Relaxed structures from a DFT study of a Si dangling bond (backed by three C) near the interface of Al2O3 on 4H-SiC(0001)

They can include metastable forms and reference structures, such as a clean host or a free molecule. Learned potentials proposed many of the starting structures, and made any amorphous part.

A reaction's end (Al50C75H5O81Si75, net moment 1 μB), relaxed in r2SCAN:
286
Lattice="11.0974 0 0 -0.4268 11.0892 0 0.2194 0.2714 24.2736" pbc="T T T"
C 8.161 0.785 0.118
C 10.31 3.067 0.216
C 7.298 3.735 0.206
C 4.265 4.427 0.17
C 6.467 6.645 0.218
C 0.421 8.195 0.203
C 5.568 9.616 0.174
C 0.041 0.078 0.289
C 5.158 1.505 0.309
C 3.414 7.502 0.274
C 8.661 8.902 0.256
C 2.571 10.465 0.28
C 2.197 2.324 0.372
C 1.276 5.223 0.37
C 9.443 5.968 0.42
Si 6.468 0.254 0.798
Si 8.589 2.509 0.786
Si 5.591 3.259 0.836
Si 4.723 6.178 0.761
Si 6.874 8.389 0.785
Si 0.442 1.828 0.879
Si 7.714 5.438 0.896
Si 1.687 7.004 0.861
Si 3.907 9.196 0.897
Si 0.857 9.885 0.879
Si 8.983 10.671 0.851
Si 3.475 1.061 0.977
Si 2.622 4.044 0.996
Si 10.688 4.729 1.045
Si 9.898 7.688 0.983
C 6.453 0.288 2.72
C 8.585 2.513 2.72
C 5.587 3.261 2.743
C 4.72 6.217 2.701
C 6.891 8.43 2.708
C 9.008 10.659 2.75
C 3.458 1.05 2.822
C 0.477 1.795 2.774
C 2.603 4.016 2.842
C 7.717 5.463 2.782
C 1.736 6.959 2.77
C 9.866 7.698 2.837
C 3.875 9.196 2.772
C 0.899 9.916 2.772
C 10.703 4.733 2.876
Si 1.742 0.55 3.414
Si 9.854 1.295 3.389
Si 6.877 2.021 3.359
Si 3.898 2.781 3.431
Si 8.981 4.227 3.426
Si 6.003 4.988 3.382
Si 3.032 5.751 3.411
Si 8.145 7.196 3.401
Si 5.171 7.94 3.354
Si 2.172 8.683 3.407
Si 10.284 9.433 3.414
Si 7.301 10.154 3.372
Si 4.329 10.903 3.409
Si 0.896 3.503 3.455
Si 0.046 6.471 3.455
C 1.747 0.551 5.303
C 9.858 1.297 5.289
C 6.868 2.026 5.268
C 3.889 2.772 5.314
C 0.899 3.505 5.331
C 8.994 4.241 5.312
C 6.007 4.992 5.282
C 3.032 5.737 5.305
C 0.046 6.469 5.33
C 8.145 7.207 5.294
C 5.164 7.944 5.267
C 2.177 8.683 5.302
C 10.287 9.435 5.302
C 7.298 10.158 5.274
C 4.314 10.902 5.298
Si 6.449 0.301 5.91
Si 3.457 1.044 5.926
Si 0.468 1.779 5.934
Si 8.566 2.518 5.919
Si 5.6 3.267 5.916
Si 2.608 4.007 5.937
Si 10.708 4.74 5.938
Si 7.716 5.483 5.919
Si 4.739 6.226 5.922
Si 1.753 6.96 5.943
Si 9.854 7.707 5.925
Si 6.867 8.438 5.915
Si 3.887 9.175 5.921
Si 0.899 9.914 5.931
Si 9.001 10.661 5.917
C 6.44 0.3 7.797
C 3.456 1.046 7.812
C 0.471 1.779 7.819
C 8.561 2.521 7.805
C 5.603 3.273 7.803
C 2.608 4.003 7.824
C 10.711 4.743 7.817
C 7.726 5.491 7.801
C 4.74 6.227 7.812
C 1.753 6.952 7.827
C 9.856 7.711 7.802
C 6.864 8.44 7.804
C 3.882 9.179 7.819
C 0.903 9.907 7.817
C 9 10.663 7.804
Si 8.136 0.794 8.438
Si 5.171 1.544 8.424
Si 10.27 3.012 8.42
Si 7.306 3.782 8.449
Si 4.32 4.5 8.441
Si 9.43 5.991 8.441
Si 0.466 8.178 8.45
Si 8.57 8.936 8.44
Si 10.716 11.134 8.438
Si 2.183 2.278 8.453
Si 1.323 5.227 8.458
Si 6.45 6.714 8.453
Si 3.458 7.454 8.457
Si 5.591 9.668 8.458
Si 2.603 10.416 8.458
C 8.119 0.792 10.337
C 5.175 1.559 10.296
C 10.244 3.017 10.293
C 4.32 4.493 10.338
C 9.444 6.01 10.312
C 6.455 6.712 10.339
C 0.473 8.16 10.342
C 8.564 8.943 10.319
C 10.721 11.118 10.328
C 2.183 2.283 10.375
C 7.315 3.806 10.363
C 1.321 5.208 10.366
C 3.448 7.45 10.358
C 5.582 9.666 10.364
C 2.602 10.429 10.371
Si 0.429 1.788 10.877
Si 8.546 2.517 10.897
Si 5.622 3.277 10.916
Si 10.677 4.742 10.938
Si 4.756 6.226 10.95
Si 8.991 10.659 10.916
Si 6.408 0.304 10.979
Si 3.492 1.074 10.965
Si 2.617 4.007 10.955
Si 7.773 5.55 11.033
Si 1.745 6.921 10.972
Si 9.846 7.725 10.963
Si 6.864 8.43 11
Si 3.877 9.172 10.963
Si 0.898 9.872 10.961
H 4.726 6.196 12.441
O 10.57 4.681 12.522
O 6.209 0.364 12.616
H 1.008 1.23 12.612
O 3.697 1.179 12.646
O 8.444 2.464 12.562
O 5.639 3.219 12.59
O 2.786 4.018 12.639
O 1.834 6.857 12.638
O 9.731 7.886 12.618
O 6.895 8.3 12.6
O 3.777 9.27 12.614
O 0.867 9.609 12.6
O 9.079 10.726 12.551
O 7.97 5.72 12.661
H 1.654 0.863 12.864
Al 4.272 10.828 13.47
Al 4.074 2.951 13.556
Al 8.095 7.424 13.553
Al 6.924 2.356 13.749
Al 9.385 4.065 13.662
Al 1.975 8.468 13.699
Al 10.168 9.406 13.708
Al 9.587 1.019 13.761
Al 2.556 5.433 13.931
O 10.404 2.584 14.075
O 10.48 11.087 14.443
O 7.982 1.026 14.611
O 5.172 1.988 14.645
O 7.769 3.752 14.597
O 8.679 8.908 14.617
O 2.693 10.135 14.601
O 3.957 4.424 14.728
O 2.866 7.091 14.738
O 0.448 8.709 14.797
Al 1.096 11.077 14.915
O 2.06 1.689 15.014
O 1.282 4.557 14.97
Al 0.725 2.812 15.086
O 9.785 5.191 15.055
O 5.143 10.482 15.131
O 7.634 6.807 15.238
Al 7.962 5.127 15.725
Al 6.688 11.186 15.782
Al 0.147 5.491 15.99
Al 3.813 9.624 16.062
Al 4.734 1.391 16.238
Al 8.14 8.378 16.221
Al 4.456 4.411 16.419
Al 2.845 7.17 16.497
O 10.915 2.389 16.624
Al 0.366 8.608 16.626
O 0.571 10.669 16.638
O 0.984 6.881 16.665
O 6.247 4.389 16.755
O 4.533 8.013 16.813
O 6.396 1.379 16.896
O 2.31 8.888 16.862
O 7.358 10.011 16.899
O 3.465 11.131 17.022
O 4.066 2.792 17.138
O 9.692 8.446 17.16
O 8.899 5.076 17.319
O 3.266 5.543 17.272
Al 0.218 0.954 17.568
O 0.354 4.687 17.637
Al 6.839 2.947 17.694
O 7.281 7.444 17.712
Al 10.026 3.576 17.754
Al 1.916 10.456 17.86
O 8.518 2.635 18.099
Al 5.621 7.782 18.202
O 1.837 1.119 18.37
Al 1.88 5.18 18.41
Al 8.641 6.487 18.358
O 9.643 11.221 18.544
Al 3.279 2.128 18.572
O 0.571 9.062 18.623
Al 7.112 10.311 18.683
O 5.532 9.483 18.886
Al 9.889 9.077 18.986
O 10.632 2.606 19.224
O 2.383 3.568 19.204
Al 9.138 1.462 19.402
O 6.149 3.461 19.356
O 9.818 7.241 19.428
O 2.678 10.016 19.361
O 4.594 1.191 19.472
O 5.35 6.461 19.511
O 7.359 0.81 19.554
O 8.172 9.294 19.613
O 1.688 6.441 19.682
Al 4.298 10.473 19.671
O 8.125 5.512 19.761
Al 1.774 8.42 19.832
Al 6.466 5.117 19.938
Al 1.013 2.837 20.101
Al 5.911 2.047 20.452
O 3.379 8.137 20.596
Al 9.425 6.283 20.923
O 10.196 9.703 20.942
O 1.512 1.365 21.034
Al 4.418 6.894 21.056
O 9.61 1.165 21.2
O 0.671 4.178 21.179
Al 1.498 5.811 21.424
Al 8.508 9.183 21.408
O 4.508 10.333 21.435
Al 11.148 0.264 21.485
O 1.359 9.084 21.519
O 4.417 2.556 21.601
O 3.415 5.472 21.597
O 11.015 6.84 21.736
O 8.276 7.393 21.715
O 7.197 2.338 21.788
O 6.437 5.145 21.778
O 5.722 7.881 21.849
O 9.243 4.685 22.011
Al 3.018 9.335 22.035
O 7.263 10.36 21.967
Al 2.977 1.441 22.12
Al 8.253 0.942 22.379
Al 7.649 3.955 22.514
Al -0.012 8.518 22.528
Al 5.747 9.599 22.483
Al 3.931 4.065 22.611
Al 6.874 6.784 22.566
Al 10.838 4.194 22.727
O 2.746 10.96 23.029
O 0.381 0.355 23.138
O 3.512 8.041 23.118
O 9.361 9.148 23.114
O 2.594 2.817 23.17
O 1.223 5.25 23.214
H 5.352 1.768 23.489
H 9.716 6.287 23.606

A reaction's end (Al50C75H5O81Si75, net moment 1 μB), relaxed in r2SCAN under constraints:
286
Lattice="11.0974 0 0 -0.4268 11.0892 0 0.2194 0.2714 24.2736" pbc="T T T"
C 8.165 0.782 0.118
C 10.315 3.065 0.217
C 7.302 3.732 0.208
C 4.269 4.424 0.171
C 6.472 6.642 0.219
C 0.426 8.193 0.203
C 5.573 9.614 0.175
C 0.045 0.075 0.289
C 5.162 1.502 0.31
C 3.417 7.499 0.273
C 8.665 8.899 0.257
C 2.575 10.462 0.281
C 2.201 2.322 0.373
C 1.28 5.222 0.373
C 9.448 5.965 0.422
Si 6.472 0.251 0.799
Si 8.594 2.506 0.786
Si 5.596 3.256 0.836
Si 4.728 6.175 0.76
Si 6.879 8.386 0.786
Si 0.446 1.825 0.879
Si 7.719 5.435 0.897
Si 1.692 7.002 0.863
Si 3.911 9.193 0.897
Si 0.861 9.882 0.88
Si 8.987 10.668 0.851
Si 3.479 1.058 0.978
Si 2.626 4.041 0.997
Si 10.693 4.726 1.048
Si 9.902 7.685 0.983
C 6.459 0.283 2.721
C 8.59 2.508 2.721
C 5.592 3.256 2.744
C 4.725 6.212 2.702
C 6.896 8.425 2.709
C 3.463 1.045 2.822
C 0.481 1.79 2.775
C 2.608 4.012 2.844
C 7.722 5.458 2.784
C 1.74 6.955 2.771
C 9.871 7.693 2.838
C 3.88 9.191 2.772
C 0.904 9.912 2.773
C 9.013 10.654 2.751
C 10.708 4.728 2.878
Si 1.746 0.545 3.415
Si 9.859 1.29 3.39
Si 6.882 2.015 3.36
Si 3.903 2.776 3.431
Si 8.986 4.222 3.428
Si 6.008 4.983 3.383
Si 3.037 5.747 3.412
Si 8.15 7.191 3.402
Si 5.176 7.935 3.355
Si 2.177 8.678 3.408
Si 10.289 9.428 3.415
Si 7.306 10.149 3.373
Si 4.334 10.897 3.409
Si 0.901 3.498 3.457
Si 0.051 6.465 3.457
C 1.753 0.544 5.304
C 9.863 1.29 5.292
C 6.875 2.019 5.271
C 3.895 2.766 5.314
C 0.905 3.498 5.333
C 8.999 4.234 5.314
C 6.013 4.985 5.284
C 3.038 5.73 5.306
C 0.051 6.461 5.332
C 8.15 7.199 5.295
C 5.17 7.937 5.268
C 2.182 8.676 5.302
C 10.292 9.427 5.303
C 7.303 10.151 5.276
C 4.32 10.895 5.298
Si 6.454 0.294 5.912
Si 3.463 1.036 5.925
Si 0.474 1.772 5.936
Si 8.573 2.511 5.923
Si 5.606 3.259 5.917
Si 2.614 4 5.936
Si 10.713 4.732 5.942
Si 7.721 5.475 5.921
Si 4.745 6.219 5.923
Si 1.759 6.953 5.943
Si 9.859 7.699 5.926
Si 6.872 8.43 5.917
Si 3.892 9.168 5.921
Si 0.903 9.906 5.931
Si 9.006 10.653 5.918
C 6.445 0.291 7.798
C 3.463 1.037 7.81
C 0.479 1.769 7.82
C 8.569 2.512 7.811
C 5.61 3.264 7.805
C 2.615 3.995 7.823
C 10.715 4.731 7.823
C 7.732 5.481 7.804
C 4.746 6.219 7.814
C 1.759 6.943 7.826
C 9.86 7.7 7.803
C 6.869 8.431 7.806
C 3.887 9.169 7.819
C 0.907 9.897 7.817
C 9.005 10.653 7.805
Si 8.14 0.784 8.44
Si 5.177 1.535 8.425
Si 2.192 2.27 8.449
Si 10.279 2.998 8.431
Si 4.326 4.491 8.441
Si 9.436 5.981 8.444
Si 0.471 8.167 8.449
Si 8.575 8.927 8.441
Si 10.721 11.125 8.438
Si 7.312 3.772 8.453
Si 1.329 5.217 8.459
Si 6.457 6.704 8.456
Si 3.463 7.444 8.457
Si 5.595 9.657 8.459
Si 2.608 10.407 8.457
C 8.12 0.779 10.338
C 5.178 1.548 10.297
C 10.264 2.989 10.309
C 4.327 4.484 10.338
C 9.452 5.995 10.316
C 6.464 6.699 10.344
C 0.478 8.149 10.34
C 8.57 8.934 10.321
C 10.727 11.111 10.326
C 2.196 2.275 10.364
C 7.322 3.793 10.368
C 1.328 5.198 10.364
C 3.453 7.439 10.357
C 5.584 9.652 10.365
C 2.606 10.419 10.368
Si 0.464 1.765 10.888
Si 8.553 2.501 10.901
Si 5.625 3.265 10.921
Si 10.688 4.724 10.942
Si 8.996 10.652 10.917
Si 6.407 0.291 10.981
Si 3.493 1.064 10.962
Si 2.624 3.999 10.953
Si 7.783 5.536 11.037
Si 4.762 6.216 10.951
Si 1.75 6.911 10.971
Si 9.851 7.715 10.965
Si 6.87 8.419 11.001
Si 3.878 9.161 10.963
Si 0.901 9.863 10.952
H 0.458 1.758 12.372
H 4.73 6.187 12.443
O 10.585 4.664 12.527
O 6.191 0.344 12.614
O 3.675 1.175 12.642
O 8.441 2.448 12.565
O 5.627 3.208 12.595
O 2.78 4.016 12.636
O 1.835 6.851 12.637
O 9.732 7.884 12.619
O 6.9 8.283 12.601
O 3.765 9.256 12.614
O 0.858 9.597 12.589
O 9.082 10.736 12.551
O 7.997 5.695 12.669
H 1.593 0.688 12.987
Al 4.259 10.817 13.473
Al 4.046 2.94 13.564
Al 8.104 7.424 13.56
Al 9.361 4.111 13.663
Al 1.978 8.47 13.696
Al 10.165 9.419 13.705
Al 9.569 1.044 13.765
Al 6.914 2.369 13.759
Al 2.548 5.439 13.929
O 10.344 2.622 14.135
O 10.468 11.109 14.444
O 7.964 1.033 14.611
O 5.159 1.984 14.647
O 7.748 3.771 14.598
O 8.683 8.911 14.617
O 2.7 10.147 14.597
O 3.943 4.424 14.73
O 2.866 7.098 14.737
O 0.446 8.711 14.784
Al 1.106 11.12 14.863
O 2.058 1.742 14.974
O 1.264 4.583 14.967
Al 0.703 2.842 15.085
O 9.765 5.239 15.051
O 5.146 10.472 15.13
O 7.613 6.821 15.24
Al 7.94 5.141 15.732
Al 6.681 11.187 15.782
Al 0.131 5.518 15.988
Al 3.815 9.628 16.061
Al 4.735 1.4 16.246
Al 8.138 8.387 16.222
Al 4.446 4.417 16.419
Al 2.841 7.177 16.496
O 10.935 2.403 16.641
Al 0.369 8.627 16.61
O 0.59 10.688 16.608
O 0.981 6.898 16.663
O 6.238 4.397 16.757
O 4.531 8.016 16.819
O 6.394 1.386 16.898
O 2.311 8.897 16.854
O 7.359 10.018 16.9
O 3.468 11.138 17.018
O 4.06 2.799 17.142
O 9.695 8.463 17.154
O 8.887 5.078 17.319
O 3.258 5.549 17.271
Al 0.226 0.95 17.552
O 0.341 4.709 17.636
Al 6.84 2.954 17.693
O 7.284 7.451 17.716
Al 10.026 3.583 17.759
Al 1.919 10.462 17.851
O 8.518 2.636 18.091
Al 5.621 7.786 18.205
O 1.837 1.121 18.37
Al 1.871 5.189 18.409
Al 8.639 6.487 18.362
O 9.651 11.233 18.539
Al 3.275 2.133 18.576
O 0.574 9.079 18.615
Al 7.115 10.318 18.684
O 5.536 9.488 18.888
Al 9.893 9.08 18.98
O 10.619 2.631 19.242
O 2.374 3.574 19.201
Al 9.143 1.471 19.4
O 6.153 3.464 19.357
O 9.82 7.244 19.424
O 2.684 10.017 19.352
O 4.594 1.195 19.472
O 5.353 6.464 19.513
O 7.362 0.817 19.554
O 8.179 9.303 19.61
O 1.688 6.45 19.682
Al 4.3 10.477 19.671
O 8.128 5.513 19.764
Al 1.777 8.429 19.827
Al 6.468 5.12 19.941
Al 1.008 2.844 20.105
Al 5.915 2.049 20.451
O 3.382 8.142 20.594
Al 9.429 6.287 20.923
O 10.201 9.703 20.944
O 1.513 1.37 21.035
Al 4.419 6.898 21.058
O 9.613 1.163 21.2
O 0.676 4.186 21.184
Al 1.501 5.818 21.426
Al 8.513 9.186 21.407
O 4.511 10.335 21.435
Al 11.152 0.265 21.484
O 1.363 9.089 21.516
O 4.419 2.558 21.601
O 3.418 5.475 21.598
O 11.018 6.845 21.736
O 8.278 7.396 21.712
O 7.201 2.339 21.789
O 6.441 5.146 21.78
O 5.725 7.882 21.851
O 9.246 4.689 22.013
Al 3.022 9.336 22.036
O 7.266 10.361 21.966
Al 2.979 1.442 22.12
Al 8.256 0.943 22.379
Al 7.654 3.956 22.515
Al -0.009 8.524 22.526
Al 5.75 9.601 22.483
Al 3.933 4.066 22.611
Al 6.879 6.785 22.566
Al 10.842 4.199 22.73
O 2.749 10.961 23.029
O 0.386 0.349 23.138
O 3.512 8.039 23.118
O 9.363 9.148 23.114
O 2.596 2.818 23.171
O 1.225 5.254 23.217
H 5.356 1.765 23.489
H 9.721 6.284 23.608

A reaction's end (Al50C75H5O81Si75, net moment 1 μB), relaxed in HSE06:
286
Lattice="11.0974 0 0 -0.4268 11.0892 0 0.2194 0.2714 24.2736" pbc="T T T"
C 8.16 0.791 0.126
C 10.31 3.076 0.225
C 7.298 3.741 0.216
C 4.266 4.433 0.182
C 6.469 6.651 0.229
C 0.421 8.202 0.21
C 5.569 9.621 0.186
C 0.04 0.084 0.29
C 5.158 1.513 0.322
C 3.414 7.512 0.28
C 8.662 8.906 0.255
C 2.572 10.474 0.274
C 2.2 2.332 0.373
C 1.275 5.229 0.367
C 9.444 5.973 0.429
Si 6.468 0.26 0.809
Si 8.59 2.515 0.795
Si 5.591 3.265 0.849
Si 4.723 6.187 0.772
Si 6.878 8.396 0.796
Si 0.444 1.835 0.884
Si 7.715 5.444 0.906
Si 1.688 7.01 0.869
Si 3.904 9.206 0.908
Si 0.858 9.894 0.887
Si 8.985 10.675 0.858
Si 3.474 1.067 0.988
Si 2.62 4.05 1.004
Si 9.898 7.695 0.991
Si 10.691 4.735 1.055
C 6.455 0.294 2.727
C 8.586 2.519 2.725
C 4.721 6.223 2.709
C 6.892 8.436 2.715
C 3.459 1.056 2.831
C 0.478 1.801 2.778
C 5.588 3.268 2.753
C 2.603 4.023 2.849
C 7.718 5.469 2.79
C 1.737 6.965 2.775
C 9.867 7.705 2.844
C 3.876 9.204 2.781
C 0.901 9.923 2.777
C 9.009 10.665 2.756
C 10.705 4.739 2.885
Si 1.742 0.556 3.419
Si 9.856 1.301 3.393
Si 6.878 2.026 3.364
Si 3.899 2.788 3.436
Si 8.983 4.233 3.431
Si 6.004 4.995 3.388
Si 3.033 5.758 3.416
Si 8.146 7.203 3.407
Si 5.171 7.947 3.359
Si 2.173 8.689 3.412
Si 10.286 9.44 3.418
Si 7.303 10.16 3.377
Si 4.33 10.909 3.416
Si 0.897 3.509 3.461
Si 0.048 6.478 3.46
C 1.748 0.556 5.307
C 9.859 1.303 5.291
C 6.87 2.032 5.27
C 3.89 2.779 5.318
C 0.901 3.51 5.334
C 8.995 4.247 5.315
C 6.008 4.999 5.285
C 3.033 5.743 5.308
C 0.047 6.476 5.333
C 8.147 7.213 5.297
C 5.165 7.951 5.269
C 2.178 8.688 5.305
C 10.289 9.441 5.304
C 7.3 10.164 5.277
C 4.316 10.909 5.302
Si 6.45 0.308 5.911
Si 3.458 1.05 5.928
Si 0.47 1.784 5.935
Si 8.567 2.523 5.919
Si 5.602 3.273 5.917
Si 2.609 4.013 5.939
Si 10.71 4.747 5.938
Si 7.717 5.489 5.919
Si 4.74 6.233 5.923
Si 1.754 6.966 5.944
Si 9.856 7.713 5.925
Si 6.868 8.445 5.915
Si 3.888 9.181 5.922
Si 0.9 9.92 5.932
Si 9.002 10.667 5.917
C 6.442 0.307 7.796
C 3.457 1.053 7.812
C 0.473 1.785 7.819
C 8.562 2.526 7.803
C 5.605 3.279 7.803
C 2.609 4.009 7.825
C 10.713 4.75 7.816
C 7.728 5.497 7.799
C 4.74 6.233 7.811
C 1.754 6.958 7.827
C 9.857 7.717 7.8
C 6.865 8.447 7.801
C 3.883 9.185 7.818
C 0.905 9.913 7.816
C 9.001 10.669 7.802
Si 8.137 0.8 8.435
Si 5.172 1.55 8.42
Si 10.271 3.018 8.414
Si 7.308 3.788 8.447
Si 4.321 4.505 8.437
Si 9.432 5.998 8.437
Si 6.452 6.721 8.447
Si 0.467 8.184 8.447
Si 8.571 8.942 8.435
Si 10.718 11.14 8.435
Si 2.184 2.284 8.453
Si 1.324 5.233 8.459
Si 3.459 7.46 8.454
Si 5.592 9.674 8.454
Si 2.604 10.422 8.456
C 8.12 0.797 10.332
C 5.177 1.566 10.291
C 10.244 3.022 10.283
C 4.323 4.499 10.332
C 9.446 6.017 10.307
C 6.456 6.72 10.328
C 0.475 8.165 10.337
C 8.565 8.949 10.312
C 10.723 11.122 10.322
C 2.184 2.289 10.373
C 7.319 3.814 10.359
C 1.321 5.213 10.366
C 3.449 7.457 10.352
C 5.584 9.672 10.357
C 2.603 10.437 10.367
Si 0.427 1.794 10.868
Si 8.549 2.522 10.891
Si 5.627 3.283 10.907
Si 10.673 4.744 10.931
Si 4.758 6.233 10.938
Si 8.994 10.664 10.906
Si 6.408 0.31 10.972
Si 3.495 1.081 10.959
Si 2.622 4.013 10.95
Si 7.773 5.562 11.025
Si 1.748 6.928 10.967
Si 9.847 7.732 10.955
Si 6.866 8.435 10.991
Si 3.879 9.181 10.955
Si 0.901 9.876 10.957
H 4.733 6.205 12.428
O 10.553 4.669 12.512
O 9.083 10.726 12.54
O 6.208 0.369 12.607
H 1.024 1.182 12.635
O 3.703 1.188 12.639
O 8.453 2.461 12.556
O 5.65 3.22 12.58
O 2.802 4.024 12.632
O 7.957 5.745 12.646
O 1.839 6.864 12.631
O 9.732 7.894 12.608
O 6.897 8.309 12.589
O 3.782 9.282 12.603
O 0.871 9.607 12.593
H 1.705 0.875 12.841
Al 4.094 2.96 13.543
Al 8.093 7.427 13.539
Al 4.273 10.835 13.461
Al 6.931 2.355 13.742
Al 9.401 4.036 13.666
Al 1.977 8.467 13.692
Al 10.164 9.405 13.696
Al 9.586 1.009 13.753
Al 2.56 5.421 13.934
O 10.41 2.564 14.08
O 10.472 11.075 14.437
O 7.98 1.023 14.603
O 5.177 1.994 14.64
O 7.778 3.752 14.585
O 8.682 8.901 14.61
O 2.696 10.121 14.596
O 3.959 4.416 14.727
O 2.863 7.079 14.732
O 0.457 8.732 14.794
Al 1.082 11.036 14.921
O 2.041 1.647 15.025
O 1.289 4.532 14.967
Al 0.727 2.784 15.094
O 9.802 5.159 15.061
O 5.13 10.502 15.136
O 7.659 6.801 15.233
Al 7.992 5.123 15.713
Al 6.687 11.19 15.78
Al 0.161 5.466 15.991
Al 3.804 9.622 16.06
Al 4.736 1.376 16.228
Al 8.149 8.374 16.216
Al 4.455 4.391 16.419
Al 2.84 7.161 16.49
O 10.919 2.381 16.636
O 0.979 6.874 16.644
Al 0.367 8.602 16.622
O 0.561 10.652 16.649
O 6.24 4.37 16.758
O 4.525 8.015 16.816
O 6.397 1.378 16.893
O 2.302 8.879 16.856
O 7.358 10.011 16.892
O 3.46 11.124 17.024
O 4.06 2.773 17.135
O 9.696 8.443 17.161
O 8.904 5.075 17.32
O 3.263 5.533 17.268
Al 0.221 0.944 17.576
O 0.361 4.68 17.641
Al 6.839 2.942 17.7
O 7.282 7.447 17.706
Al 10.031 3.57 17.76
Al 1.913 10.439 17.864
O 8.52 2.636 18.106
Al 5.622 7.785 18.198
O 1.837 1.097 18.382
Al 1.887 5.164 18.416
Al 8.636 6.485 18.358
O 9.642 11.222 18.549
Al 3.276 2.106 18.569
O 0.573 9.051 18.635
Al 7.121 10.311 18.68
O 5.54 9.482 18.889
Al 9.89 9.067 18.987
O 10.632 2.606 19.235
O 2.38 3.548 19.206
Al 9.139 1.458 19.405
O 6.152 3.461 19.364
O 9.81 7.239 19.429
O 2.692 9.989 19.354
O 4.593 1.184 19.484
O 5.353 6.463 19.513
O 7.364 0.808 19.55
O 8.182 9.3 19.617
O 1.694 6.426 19.686
Al 4.303 10.465 19.677
O 8.123 5.517 19.762
Al 1.774 8.415 19.846
Al 6.468 5.119 19.944
Al 1.011 2.833 20.116
Al 5.906 2.053 20.459
O 3.368 8.122 20.62
Al 9.419 6.29 20.927
O 10.198 9.698 20.965
O 1.509 1.366 21.054
Al 4.422 6.887 21.059
O 9.605 1.157 21.207
O 0.675 4.174 21.196
Al 1.5 5.807 21.429
Al 8.506 9.187 21.416
O 4.501 10.321 21.442
Al 11.142 0.263 21.501
O 1.36 9.087 21.529
O 4.412 2.553 21.614
O 3.418 5.469 21.609
O 11.016 6.841 21.736
O 8.273 7.398 21.718
O 7.195 2.339 21.792
O 6.44 5.147 21.782
O 5.72 7.872 21.858
O 9.24 4.694 22.016
Al 3.018 9.328 22.049
O 7.255 10.357 21.974
Al 2.977 1.442 22.136
Al 8.246 0.941 22.384
Al 7.65 3.957 22.522
Al -0.018 8.525 22.532
Al 5.739 9.591 22.496
Al 3.934 4.064 22.626
Al 6.877 6.783 22.575
Al 10.833 4.216 22.739
O 2.751 10.963 23.049
O 3.528 8.061 23.145
O 9.348 9.142 23.131
O 0.373 0.342 23.152
O 2.603 2.815 23.192
O 1.221 5.262 23.228
H 5.352 1.779 23.502
H 9.715 6.292 23.615
